Relaxed structures from a DFT study of the reaction Ta-O + NH3 → Ta-NH2 + H-O of one molecule with one Ta-O bond in amorphous Ta2O5

They can include metastable forms, forms that only their symmetry keeps from distorting, and reference structures, such as a clean host or a free molecule. Many lattices were held, and may come from another functional. Learned potentials proposed many of the starting structures, and made any amorphous part.

A cell of the film with the gas or its products, at a minimum along the reaction's path (3 H, 1 N, 75 O and 30 Ta atoms), relaxed in r2SCAN+rVV10:
109
Lattice="11.6248 -0.4066 0.183 -0.3969 11.5827 -0.0749 0.1841 -0.0758 10.8159" pbc="T T T"
O 0.435 11.243 0.146
O 3.806 11.334 0.309
O 11.065 5.073 0.46
Ta 4.865 7.667 0.506
O 7.192 4.083 0.555
O 4.316 3.955 0.73
O 5.681 6.047 0.976
Ta 10.601 7.479 1.123
O 11.242 1.555 1.246
O 1.607 3.911 1.178
O 3.08 7.228 1.235
O 10.091 9.236 1.189
Ta 10.402 11.196 1.195
O 3.164 1.848 1.407
O 9.359 3.6 1.423
Ta 11.377 3.362 1.643
O 9.139 6.339 2.025
O 2.449 9.704 2.04
O 5.3 8.585 2.082
Ta 3.517 -0.083 2.22
O 5.925 2.502 2.279
Ta 7.599 3.287 2.327
O 0.198 7.827 2.363
O 7.446 10.869 2.398
Ta 4.098 3.084 2.629
Ta 2.096 7.919 2.725
O 4.664 10.882 3.022
O 10.444 -0.357 3.115
O 1.586 5.956 3.27
O 7.66 8.35 3.349
Ta 6.199 9.78 3.295
O 2.067 0.325 3.435
O 8.476 1.947 3.35
H 4.475 7.359 3.4
O 11.38 3.452 3.465
O 7.531 4.7 3.465
O 4.608 4.642 3.62
O 4.223 1.493 3.742
Ta 8.096 6.59 3.679
O 2.437 3.145 3.804
Ta 8.811 0.221 3.95
N 3.686 7.317 4.053
Ta 1.252 4.629 4.426
O 1.595 8.913 4.391
O 6.346 6.52 4.734
H 3.838 8.116 4.676
O 6.991 10.945 4.865
Ta 2.654 1.363 4.995
O 9.371 6.601 4.985
H 6.105 7.478 4.95
O 5.671 8.963 5.045
Ta 4.499 5.554 5.325
O 9.758 0.591 5.483
O 0.938 2.128 5.54
O 2.696 5.07 5.64
O -0.086 5.358 5.565
O 2.117 11.301 5.898
Ta 1.205 9.606 6.024
O 11.169 10.417 6.155
O 8.55 9.296 6.269
O 3.916 2.026 6.367
O 5.257 4.3 6.464
O 11.272 7.925 6.461
Ta 6.67 9.635 6.582
Ta 10.297 6.061 6.663
O 4.58 6.924 6.733
Ta 11.165 0.854 6.767
O 7.063 2.315 6.801
O 8.927 4.782 6.997
O 2.525 8.694 7.015
O 10.137 2.352 7.301
Ta 10.043 9.278 7.462
O 7.089 11.163 7.549
Ta 5.3 2.648 7.553
O 4.918 9.728 7.667
O 6.811 8.067 7.806
Ta 8.466 3.102 7.887
O 9.394 7.369 7.852
O 10.05 -0.339 8.019
O 0.771 1.063 8.038
Ta 3.908 7.955 8.105
O 11.423 5.663 8.263
O 0.196 9.964 8.288
O 5.231 1.029 8.65
O 6.693 3.682 8.799
O 2.468 6.902 8.833
O 2.799 10.718 8.751
O 4.309 3.605 9.124
Ta 1.163 11.407 9.145
O 8.389 1.635 9.21
O 8.892 9.368 9.174
Ta 8.507 -0.202 9.299
Ta 7.918 7.65 9.289
O 9.489 3.957 9.427
Ta 4.675 10.904 9.405
Ta 0.937 6.082 9.497
O 4.929 6.35 9.498
O 1.729 4.343 9.573
O 7.538 5.771 9.742
O 2.437 1.545 9.795
O 4.328 8.805 9.892
O 6.48 10.83 10.055
Ta 5.751 4.773 10.182
O 9.55 6.863 10.418
Ta 2.916 3.13 10.514
O 0.551 7.721 10.479
O 6.839 8.22 10.663
Ta 9.078 4.974 10.846
O 9.615 -0.126 10.927

A cell of the film after the reaction (3 H, 1 N, 75 O and 30 Ta atoms), relaxed in r2SCAN+rVV10:
109
Lattice="11.6248 -0.4066 0.183 -0.3969 11.5827 -0.0749 0.1841 -0.0758 10.8159" pbc="T T T"
O 0.529 11.285 0.243
O 3.753 11.289 0.196
O 11.062 5.065 0.46
Ta 4.86 7.682 0.481
O 7.194 4.105 0.585
O 4.354 3.942 0.745
O 5.685 6.081 0.987
Ta 10.613 7.462 1.099
O 1.602 3.873 1.195
O 3.08 7.175 1.22
O 10.142 9.23 1.165
Ta 10.432 11.188 1.19
O 11.216 1.557 1.251
O 9.358 3.606 1.431
O 3.254 1.813 1.465
Ta 11.368 3.357 1.653
O 2.351 9.605 1.934
O 9.116 6.362 2.014
O 5.245 8.66 2.045
Ta 3.034 11.354 2.007
O 5.976 2.464 2.286
Ta 7.614 3.306 2.356
O 0.161 7.738 2.376
O 7.408 10.923 2.393
Ta 4.152 3.021 2.722
Ta 2.068 7.808 2.698
O 4.589 10.967 2.954
O 10.429 -0.382 3.095
O 1.594 5.89 3.256
O 7.604 8.389 3.322
Ta 6.154 9.831 3.27
O 8.512 1.977 3.389
H 4.46 7.354 3.387
O 2.229 0.355 3.453
O 11.359 3.435 3.476
O 7.536 4.732 3.485
O 4.595 4.685 3.57
Ta 8.082 6.631 3.667
O 2.415 3.114 3.795
Ta 8.818 0.236 3.952
N 3.67 7.31 4.039
O 4.393 1.716 4.066
O 1.584 8.912 4.313
Ta 1.245 4.579 4.44
O 6.328 6.553 4.713
H 3.808 8.116 4.655
H 6.069 7.507 4.915
O 6.987 10.967 4.855
O 9.354 6.642 4.984
O 5.635 9.012 5.016
Ta 2.717 1.394 5.061
Ta 4.499 5.543 5.293
O 9.819 0.568 5.459
O -0.091 5.368 5.55
O 0.96 2.138 5.577
O 2.696 5.056 5.629
O 2.166 11.281 5.873
Ta 1.239 9.598 5.952
O 11.223 10.415 6.21
O 8.566 9.308 6.271
O 5.268 4.266 6.4
O 11.31 7.94 6.499
O 3.784 2.073 6.564
Ta 6.694 9.63 6.552
Ta 10.288 6.061 6.656
O 4.589 6.896 6.719
Ta 11.178 0.868 6.793
O 7.053 2.324 6.819
O 8.928 4.785 6.995
O 2.521 8.674 6.968
O 10.133 2.356 7.295
Ta 10.075 9.286 7.492
Ta 5.28 2.687 7.592
O 4.907 9.698 7.633
O 7.055 11.141 7.557
O 9.403 7.377 7.848
O 6.812 8.054 7.778
Ta 8.453 3.098 7.889
O 10.022 -0.327 7.997
O 0.759 1.065 8.089
Ta 3.896 7.928 8.078
O 11.406 5.634 8.259
O 0.087 9.999 8.466
O 5.255 1.035 8.635
O 2.779 10.739 8.67
O 6.694 3.696 8.817
O 2.451 6.881 8.782
O 4.312 3.631 9.137
O 8.383 1.625 9.203
O 8.862 9.37 9.165
Ta 1.176 11.42 9.189
Ta 8.5 -0.212 9.306
Ta 7.911 7.645 9.266
Ta 4.688 10.891 9.311
O 9.476 3.949 9.434
Ta 0.937 6.058 9.483
O 4.924 6.347 9.507
O 1.76 4.347 9.602
O 2.461 1.551 9.848
O 7.539 5.778 9.754
O 4.299 8.787 9.856
O 6.463 10.835 10.055
Ta 5.753 4.777 10.214
O 9.561 6.861 10.402
O 0.588 7.693 10.487
Ta 2.947 3.135 10.569
O 6.826 8.227 10.639
Ta 9.077 4.976 10.848
O 9.659 -0.152 10.893

A cell of the film with the gas or its products, at a minimum along the reaction's path (3 H, 1 N, 75 O and 30 Ta atoms), relaxed in r2SCAN+rVV10:
109
Lattice="11.6248 -0.4066 0.183 -0.3969 11.5827 -0.0749 0.1841 -0.0758 10.8159" pbc="T T T"
O 0.43 11.312 0.179
O 4.329 -0.118 0.383
O 0.578 7.717 0.407
O 11.155 4.933 0.483
O 7.333 4.046 0.644
Ta 4.995 7.633 0.551
O 9.8 9.364 0.94
O 4.342 4.168 1.004
O 5.89 6.084 1.11
O 3.155 7.359 1.174
Ta 10.792 -0.324 1.253
O 1.626 3.887 1.279
Ta 10.354 7.678 1.312
O 3.34 1.969 1.444
O 9.462 3.609 1.519
O 11.266 1.545 1.585
O 2.29 9.938 1.726
Ta 11.43 3.38 1.828
O 9.1 6.435 2.107
Ta 1.727 8.196 2.149
Ta 3.585 0.065 2.184
O 5.341 8.509 2.179
O 6.038 2.584 2.397
Ta 7.74 3.315 2.455
O 7.311 10.89 2.456
O -0.196 8.453 2.623
Ta 4.284 3.293 2.784
O 1.538 6.331 2.986
O 9.981 10.999 3.001
O 4.563 10.814 3.063
O 2.073 0.411 3.353
O 8.573 1.887 3.387
Ta 6.126 9.714 3.4
O 7.726 8.407 3.487
O 11.532 3.723 3.615
O 7.753 4.73 3.581
O 4.246 1.536 3.669
O 4.925 4.726 3.835
Ta 8.825 0.115 3.938
O 2.604 3.434 3.932
Ta 8.174 6.658 3.922
O 1.963 8.763 4.053
Ta 1.516 5.064 4.298
O 7.077 10.858 4.941
Ta 2.751 1.301 4.961
O 6.642 6.521 5.058
O 9.582 6.595 5.098
O 5.563 8.99 5.125
O 3.009 5.752 5.261
O 9.937 0.514 5.394
Ta 4.947 5.774 5.525
O 1.084 2.029 5.556
Ta 1.331 9.522 5.62
O 0.293 5.52 5.665
O 2.3 11.19 5.709
O -0.258 10.749 5.953
O 4.199 1.82 6.213
O -0.149 8.331 6.257
O 8.665 9.245 6.301
H 2.874 3.815 6.533
O 5.334 4.405 6.616
Ta 6.75 9.534 6.567
Ta 11.214 0.879 6.743
O 7.017 2.397 6.789
Ta 10.508 6.028 6.778
O 2.479 8.765 6.855
O 9.14 4.76 7.017
O 4.556 7.003 7.019
O 10.193 2.341 7.273
Ta 10.219 9.27 7.429
N 3.037 3.56 7.503
Ta 5.202 2.648 7.613
O 7.154 11.068 7.552
O 4.987 9.774 7.673
H 2.324 2.867 7.762
O 6.951 8.014 7.843
Ta 8.432 3.107 7.859
O 9.605 7.369 7.893
O 10.168 -0.336 7.955
O 0.956 0.992 7.959
H 2.867 4.389 8.074
Ta 3.778 8.24 8.136
O -0.014 6.075 8.263
O 5.249 1.01 8.631
O 0.107 9.971 8.56
O 6.785 3.773 8.8
O 2.852 10.562 8.856
O 8.4 1.603 9.076
O 2.381 7.318 9.094
O 8.969 9.394 9.145
Ta 8.604 -0.227 9.243
Ta 1.219 11.376 9.168
Ta 8.061 7.66 9.312
O 4.566 3.41 9.512
O 9.529 3.881 9.451
Ta 4.81 10.91 9.453
O 4.986 6.238 9.694
O 2.086 4.661 9.8
Ta 1.034 6.195 9.771
O 2.38 1.635 9.889
O 7.702 5.792 9.855
O 4.513 8.852 9.923
O 6.594 10.863 10.088
Ta 5.908 4.756 10.348
O 9.832 6.812 10.422
Ta 3.034 3.111 10.736
O 6.973 8.218 10.687
O 9.701 0.095 10.853
Ta 9.238 4.919 10.867

A cell of the film with the gas or its products, at a minimum along the reaction's path (3 H, 1 N, 75 O and 30 Ta atoms), relaxed in r2SCAN+rVV10:
109
Lattice="11.6248 -0.4066 0.183 -0.3969 11.5827 -0.0749 0.1841 -0.0758 10.8159" pbc="T T T"
O 0.449 11.326 0.201
O 3.926 11.426 0.326
O 0.596 7.68 0.413
O 11.176 4.92 0.492
O 7.361 4.023 0.642
Ta 4.98 7.599 0.578
O 4.416 4.033 0.907
O 9.858 9.359 0.971
O 5.864 6.03 1.107
O 1.661 3.872 1.213
O 3.147 7.301 1.156
Ta 10.818 -0.317 1.296
Ta 10.384 7.658 1.311
O 3.33 1.925 1.477
O 11.298 1.547 1.644
O 9.502 3.6 1.552
O 2.296 9.873 1.766
Ta 11.486 3.384 1.868
O 9.106 6.406 2.088
Ta 3.543 -0.013 2.21
Ta 1.717 8.085 2.196
O 5.3 8.489 2.199
O 6.067 2.499 2.37
Ta 7.753 3.273 2.444
O 7.299 10.852 2.494
O -0.2 8.377 2.651
Ta 4.307 3.197 2.785
O 1.556 6.287 3.004
O 9.983 10.993 3.044
O 4.544 10.797 3.104
O 2.103 0.41 3.408
O 8.595 1.858 3.394
Ta 6.1 9.685 3.432
O 0.025 4.123 3.466
O 7.682 8.363 3.474
O 7.768 4.691 3.569
O 4.301 1.538 3.797
O 2.644 3.416 3.946
O 5.006 4.598 3.853
Ta 8.16 6.626 3.902
Ta 8.812 0.09 3.964
O 1.925 8.763 4.088
Ta 1.609 5.044 4.429
Ta 2.771 1.327 5.033
O 3.157 6.026 4.992
O 7.039 10.843 4.967
O 6.657 6.451 5.08
O 9.519 6.653 5.119
O 5.578 8.939 5.155
O 9.855 0.48 5.472
O 1.022 1.941 5.481
Ta 4.968 5.706 5.506
O 0.233 5.765 5.528
Ta 1.356 9.525 5.662
O 2.337 11.193 5.752
O -0.256 10.758 5.98
O -0.157 8.367 6.301
O 8.67 9.25 6.335
O 3.964 2.025 6.473
N 1.965 4.262 6.613
Ta 6.76 9.523 6.593
Ta 11.234 0.801 6.741
O 5.132 4.323 6.68
O 7.13 2.366 6.788
H 2.697 3.559 6.759
Ta 10.491 6.09 6.77
O 2.506 8.72 6.872
H 1.112 3.907 7.046
O 9.16 4.76 7.022
O 4.578 6.932 7.025
H 2.235 5.08 7.161
O 10.283 2.347 7.286
Ta 10.22 9.277 7.483
O 7.163 11.047 7.602
Ta 5.417 2.594 7.657
O 4.993 9.732 7.689
Ta 8.581 3.095 7.888
O 9.604 7.389 7.934
O 6.956 7.997 7.876
O 10.171 -0.348 8.011
O 0.959 0.968 7.965
Ta 3.816 8.173 8.137
O 0 6.057 8.234
O 5.34 0.957 8.646
O 0.118 9.957 8.589
O 6.827 3.714 8.805
O 2.867 10.559 8.864
O 8.458 1.59 9.102
O 2.405 7.259 9.092
O 8.966 9.385 9.201
Ta 1.239 11.371 9.186
Ta 8.607 -0.249 9.296
O 4.502 3.459 9.317
Ta 8.055 7.646 9.349
O 9.573 3.881 9.47
Ta 4.813 10.856 9.492
O 2.054 4.577 9.696
O 5.009 6.228 9.679
Ta 1.046 6.138 9.753
O 2.438 1.585 9.883
O 7.714 5.763 9.865
O 4.524 8.815 9.938
O 6.602 10.838 10.139
Ta 5.914 4.737 10.317
O 9.837 6.793 10.429
Ta 3.061 3.099 10.667
O 6.976 8.184 10.735
O 9.71 0.087 10.911
Ta 9.257 4.913 10.905

A cell of the film with the gas or its products, at a minimum along the reaction's path (3 H, 1 N, 75 O and 30 Ta atoms), relaxed in r2SCAN+rVV10:
109
Lattice="11.6248 -0.4066 0.183 -0.3969 11.5827 -0.0749 0.1841 -0.0758 10.8159" pbc="T T T"
O 0.188 11.069 0.159
O 3.961 11.42 0.316
O 11.174 4.869 0.438
O 0.518 7.755 0.371
Ta 4.984 7.608 0.516
O 7.387 4.053 0.658
O 9.49 9.325 0.946
O 4.181 4.294 1.04
O 1.567 3.635 1.09
O 5.882 6.088 1.173
O 3.146 7.437 1.154
Ta 10.237 11.182 1.182
Ta 10.267 7.724 1.29
O 3.483 1.968 1.391
O 9.469 3.591 1.522
O 11.146 1.444 1.631
O 2.236 10.037 1.641
Ta 11.431 3.286 1.776
Ta 1.67 8.299 2.044
O 5.364 8.615 2.045
O 9.091 6.439 2.107
Ta 3.558 0.131 2.199
O 6.038 2.657 2.317
Ta 7.758 3.308 2.481
O -0.249 8.647 2.524
O 7.289 10.961 2.457
Ta 4.249 3.299 2.709
O 1.355 6.411 2.804
O 9.918 10.9 3.037
O 4.521 10.839 3.077
O 2.073 0.463 3.387
O 8.55 1.889 3.434
O -0.038 4.131 3.365
Ta 6.104 9.765 3.353
O 7.668 8.407 3.462
O 7.737 4.742 3.589
O 4.234 1.577 3.67
O 2.594 3.602 3.786
Ta 8.13 6.666 3.9
Ta 8.833 0.114 3.99
O 1.908 8.832 3.953
Ta 1.498 5.19 4.144
O 5.029 4.402 4.18
O 3.095 6.048 4.873
O 7.068 10.853 4.937
Ta 2.806 1.358 5.025
O 6.527 6.533 5.008
O 9.525 6.604 5.078
O 5.533 9.015 5.073
O 9.983 0.604 5.382
Ta 4.869 5.768 5.468
Ta 1.279 9.607 5.512
O 1.143 2.092 5.614
O 0.37 5.628 5.586
O 2.346 11.24 5.725
O -0.271 10.814 5.904
O -0.184 8.381 6.144
O 4.186 2.056 6.217
O 8.645 9.233 6.25
Ta 6.717 9.494 6.532
O 6.982 2.489 6.741
Ta 10.544 6.047 6.745
O 2.387 8.793 6.74
Ta 11.259 0.909 6.761
O 9.189 4.757 6.959
O 4.44 7.035 6.993
O 4.968 4.604 7.055
O 10.227 2.351 7.307
Ta 10.202 9.281 7.372
O 7.137 11.034 7.501
O 4.978 9.743 7.633
Ta 5.24 2.55 7.778
Ta 8.433 3.135 7.815
H 4.97 5.231 7.819
O 6.953 7.94 7.772
O 10.162 -0.33 7.92
H 2.427 2.295 7.949
H 2.809 3.88 7.916
O 9.63 7.366 7.853
O 0.973 0.915 7.995
Ta 3.657 8.321 8.048
O -0.003 6.048 8.203
N 3.081 2.986 8.326
O 5.228 0.859 8.54
O 0.065 9.904 8.503
O 6.795 3.838 8.746
O 2.811 10.449 8.867
O 8.33 1.597 8.986
O 2.326 7.396 9.074
O 8.933 9.38 9.075
Ta 8.586 -0.229 9.178
Ta 1.175 11.278 9.223
Ta 8.059 7.63 9.255
O 9.51 3.857 9.424
Ta 4.8 10.794 9.508
O 5.016 6.111 9.68
O 4.912 3.106 9.838
Ta 1.013 6.226 9.755
O 2.166 4.798 9.855
O 7.732 5.783 9.886
O 4.504 8.797 9.866
O 6.596 10.818 10.051
O 2.261 1.371 10.166
O 9.874 6.79 10.389
Ta 3.022 3.042 10.492
Ta 5.958 4.703 10.456
O 6.937 8.181 10.599
O 9.611 0.107 10.813
Ta 9.283 4.899 10.851

A cell of the film after the reaction (3 H, 1 N, 75 O and 30 Ta atoms), relaxed in r2SCAN+rVV10:
109
Lattice="11.6248 -0.4066 0.183 -0.3969 11.5827 -0.0749 0.1841 -0.0758 10.8159" pbc="T T T"
O 0.324 11.374 -0.058
O 0.509 7.75 0.32
O 11.1 4.935 0.434
Ta 4.969 7.625 0.55
O 4.025 11.338 0.599
O 7.252 4 0.669
O 9.755 9.366 0.768
Ta 10.732 -0.318 1.107
O 1.491 3.779 1.117
O 4.278 4.029 1.058
O 5.769 6.037 1.169
Ta 10.319 7.7 1.21
O 3.133 7.603 1.253
O 9.379 3.635 1.524
O 11.153 1.537 1.602
O 3.208 1.847 1.557
Ta 11.33 3.383 1.802
O 1.985 10.194 1.856
O 9.059 6.429 2.047
O 5.388 8.63 2.085
Ta 1.597 8.326 2.161
Ta 3.533 0.04 2.426
O 7.346 10.916 2.383
O 5.943 2.473 2.527
Ta 7.637 3.256 2.463
O 1.226 6.416 2.665
O 11.291 8.198 2.73
Ta 4.161 3.211 2.879
O 10.009 10.938 2.885
O 4.646 10.947 3.149
O 8.579 1.875 3.328
O 7.723 8.399 3.45
Ta 6.2 9.76 3.353
O 11.494 3.814 3.577
O 2.506 3.874 3.58
O 7.676 4.705 3.553
Ta 8.133 6.632 3.829
Ta 8.915 0.11 3.881
O 3.762 1.577 3.869
O 1.852 8.639 4.035
Ta 1.434 5.328 4.104
O 4.928 4.281 4.31
O 2.122 11.184 4.311
O 3.091 6.121 4.813
O 6.453 6.531 4.855
O 7.178 10.844 4.876
O 9.506 6.573 5.036
O 5.547 9.071 5.088
O 10.031 0.621 5.273
Ta 4.837 5.827 5.469
Ta 1.353 9.763 5.525
O 1.254 1.921 5.57
O 0.38 5.666 5.639
Ta 3.069 1.133 5.701
O -0.27 10.866 5.861
O -0.177 8.454 6.093
O 4.907 1.282 6.247
O 8.613 9.229 6.236
Ta 6.693 9.557 6.551
Ta 11.292 0.957 6.678
O 7.084 2.633 6.71
Ta 10.553 6.149 6.718
O 2.45 8.822 6.731
O 2.115 11.327 6.782
H 2.89 3.632 6.984
O 5.053 4.59 7.003
O 9.188 4.879 7.035
O 4.457 7.043 6.993
O 10.215 2.436 7.131
N 3.209 2.694 7.228
Ta 10.177 9.33 7.309
O 7.107 11.138 7.445
Ta 5.35 2.496 7.728
O 4.991 9.793 7.7
O 10.109 -0.316 7.803
Ta 8.539 3.183 7.802
H 4.902 5.148 7.799
O 6.941 7.979 7.776
O 9.647 7.431 7.854
H 2.575 2.41 7.984
O 0.694 1.172 8.14
Ta 3.679 8.351 8.081
O -0.005 6.125 8.222
O 0.093 9.981 8.425
O 5.271 0.99 8.873
O 8.431 1.619 8.941
O 6.751 3.65 8.857
O 8.912 9.411 9.044
Ta 1.228 11.362 8.968
Ta 8.581 -0.214 9.118
O 2.39 7.315 9.088
O 2.871 10.378 9.061
Ta 8.044 7.649 9.259
O 4.498 3.458 9.483
O 9.511 3.882 9.457
O 2.07 4.581 9.689
Ta 1.047 6.146 9.722
O 4.968 6.173 9.707
Ta 4.753 10.843 9.68
O 2.556 1.518 9.818
O 7.625 5.746 9.835
O 4.553 8.793 9.911
O 6.608 10.796 10.007
Ta 5.864 4.688 10.38
O 9.733 6.794 10.36
Ta 3.004 3.048 10.707
O 6.971 8.148 10.661
O 9.602 0.138 10.779
Ta 9.164 4.923 10.867

A cell of the film with the gas or its products, at a minimum along the reaction's path (3 H, 1 N, 75 O and 30 Ta atoms), relaxed in r2SCAN+rVV10:
109
Lattice="11.4141 -0.3485 -0.2164 -0.3485 11.3218 0.1298 -0.2164 0.1297 11.1286" pbc="T T T"
O 9.613 10.45 -0.001
O 8.763 4.441 0.185
O 10.415 6.661 0.225
Ta 0.428 0.109 0.538
Ta 8.642 0.649 0.507
Ta 5.088 10.109 0.534
O 6.136 5.576 0.633
O -0.04 3.832 1.092
O 6.936 10.846 1.054
Ta 6.975 3.902 1.208
O 7.925 2.18 1.279
Ta 10.375 5.039 1.33
O 5.297 3.072 1.448
O 8.616 8.377 1.416
O 10.377 0.85 1.48
O 4.676 -0.02 1.799
Ta 3.446 2.663 1.841
O 5.192 8.68 1.829
O 1.574 1.775 1.87
O 2.865 4.385 2.088
O 0.651 6.004 2.211
O 0.615 10.541 2.252
Ta 0.017 2.625 2.672
O 9.943 3.621 2.767
O 9.322 6.049 2.787
O 2.215 8.038 2.828
O 7.327 4.405 2.929
Ta 2.436 6.118 2.895
O 4.321 6.457 3.043
O 10.877 8.148 2.987
Ta 9.028 8.018 3.29
O 3.841 1.916 3.501
Ta 5.344 8.032 3.569
Ta 4.647 0.099 3.721
O 7.136 7.583 3.747
Ta 1.162 9.379 3.667
O 8.825 9.953 3.785
O 10.752 1.141 3.997
O 2.634 10.504 3.983
O 0.94 3.539 4.053
O 5.402 9.891 4.079
O 6.331 1.129 4.218
Ta 8.893 4.59 4.17
O 2.057 5.828 4.702
O 8.474 2.907 4.882
Ta 9.711 11 5.026
O 10.571 4.895 5.111
O 0.008 10.315 5.073
O 9.527 7.678 5.205
O 4.197 7.967 5.228
O 7.869 5.529 5.483
O 1.347 8.254 5.586
Ta 7.082 1.93 5.666
O 4.272 0.124 5.779
Ta 0.831 4.368 5.807
O 8.682 0.603 5.982
O 5.72 3.186 6.05
O 2.523 3.313 6.189
O 4.149 5.473 6.23
Ta 2.954 7.002 6.191
Ta 8.625 6.711 6.743
Ta -0.208 8.98 6.677
O 9.91 9.997 6.716
Ta 4.137 3.716 6.947
O -0.032 3.349 7.082
O 1.506 5.705 7.136
O 7.347 7.941 7.08
O 6.563 0.733 7.208
O 10.349 7.231 7.436
Ta 4.8 -0.056 7.477
O 8.031 2.686 7.661
O 5.245 9.554 7.842
Ta 8.572 0.707 8.041
O 3.107 7.333 8.036
O 10.372 0.921 8.141
O 4.294 1.867 8.069
O 0.845 9.421 8.127
O 8.402 5.383 8.214
H 10.892 5.266 8.278
O 1.761 1.65 8.547
O 4.05 4.544 8.655
O 7.744 10.316 8.653
O 2.881 10.74 8.674
Ta 6.643 8.699 8.824
Ta 0.266 2.733 8.954
O 5.867 6.865 9.08
Ta 8.265 3.805 9.21
Ta 2.041 6.044 9.165
H 10.853 6.589 9.24
N -0.119 6.038 9.325
O 10.063 3.414 9.375
O 1.433 4.2 9.388
O 8.443 8.065 9.624
Ta 3.259 1.256 9.679
O 8.195 1.479 9.874
H 11.048 5.061 9.868
Ta 1.735 9.528 9.884
O 6.413 3.922 9.982
Ta 5.144 5.5 10.058
O 1.513 7.664 10.082
O 4.937 0.359 10.175
O 6.014 9.179 10.49
O 0.097 1.782 10.614
O 3.362 5.938 10.588
O -0.06 9.68 10.847
O 3.32 9.37 10.919
O 1.656 11.357 10.855
O 3.151 2.506 11.028
Ta 9.499 8.506 11.034

A cell of the film with the gas or its products, at a minimum along the reaction's path (3 H, 1 N, 75 O and 30 Ta atoms), relaxed in r2SCAN+rVV10:
109
Lattice="11.4141 -0.3485 -0.2164 -0.3485 11.3218 0.1298 -0.2164 0.1297 11.1286" pbc="T T T"
O 9.617 10.466 -0.029
O 8.774 4.409 0.158
O 10.357 6.685 0.282
Ta 0.434 0.121 0.533
Ta 8.654 0.658 0.494
Ta 5.077 10.13 0.542
O 6.165 5.568 0.617
O 6.95 10.85 1.018
O -0.055 3.791 1.091
Ta 6.967 3.884 1.213
O 7.929 2.175 1.289
Ta 10.364 5 1.318
O 8.608 8.417 1.431
O 10.372 0.835 1.487
O 5.294 3.064 1.45
O 4.688 0.023 1.804
Ta 3.44 2.641 1.843
O 5.226 8.7 1.829
O 1.565 1.749 1.86
O 2.865 4.359 2.101
O 0.665 5.987 2.124
O 0.584 10.525 2.249
Ta 0.013 2.607 2.679
O 9.939 3.616 2.764
O 9.316 6.036 2.78
O 2.193 8.033 2.823
O 7.317 4.397 2.928
Ta 2.425 6.112 2.87
O 4.309 6.468 2.999
O 10.868 8.129 3.01
Ta 9.02 8.004 3.291
O 3.83 1.916 3.513
Ta 5.34 8.027 3.561
Ta 4.643 0.098 3.729
Ta 1.151 9.377 3.663
O 7.128 7.563 3.755
O 8.816 9.936 3.803
O 10.743 1.129 3.999
O 0.934 3.532 4.044
O 2.628 10.501 3.966
O 5.391 9.887 4.082
O 6.328 1.123 4.217
Ta 8.886 4.59 4.17
O 2.029 5.823 4.67
O 8.478 2.894 4.862
Ta 9.701 10.988 5.035
O 10.558 4.883 5.109
O 0.006 10.312 5.083
O 9.518 7.656 5.213
O 4.189 7.957 5.21
O 7.85 5.503 5.493
O 1.339 8.246 5.581
Ta 7.084 1.931 5.658
O 4.25 0.13 5.78
Ta 0.815 4.348 5.808
O 8.671 0.594 5.985
O 5.721 3.183 6.037
O 2.513 3.294 6.173
O 4.136 5.447 6.161
Ta 2.944 6.982 6.16
Ta 8.613 6.688 6.742
Ta -0.214 8.966 6.672
O 9.884 9.963 6.712
Ta 4.128 3.712 6.916
O -0.04 3.271 7.029
O 1.492 5.682 7.125
O 7.351 7.934 7.083
O 6.549 0.742 7.206
O 10.358 7.185 7.43
Ta 4.794 -0.057 7.472
O 8.028 2.69 7.645
O 5.241 9.552 7.8
Ta 8.552 0.712 8.042
O 3.15 7.266 7.993
O 10.355 0.886 8.132
O 4.275 1.877 8.06
O 0.821 9.421 8.124
O 8.376 5.392 8.23
O 1.745 1.581 8.534
O 4.041 4.575 8.613
H 10.991 6.388 8.566
O 7.707 10.332 8.675
O 2.89 10.722 8.685
Ta 6.621 8.699 8.815
Ta 0.271 2.693 8.913
Ta 2.094 5.979 9.149
O 5.864 6.859 9.077
Ta 8.274 3.8 9.203
O 10.094 3.453 9.301
O 1.457 4.14 9.318
H 10.906 4.894 9.304
N 0.009 6.128 9.51
O 8.411 8.082 9.637
Ta 3.262 1.266 9.677
O 8.217 1.527 9.869
Ta 1.728 9.545 9.884
O 6.407 3.904 9.961
Ta 5.164 5.479 10.047
O 1.679 7.698 10.016
O 4.938 0.379 10.164
H -0.158 6.627 10.384
O 5.946 9.181 10.461
O 0.06 1.789 10.596
O 3.375 5.865 10.603
O 1.99 0.072 10.732
O -0.057 9.665 10.848
O 3.15 2.523 11.018
Ta 9.477 8.532 11.036
O 3.274 9.446 11.01
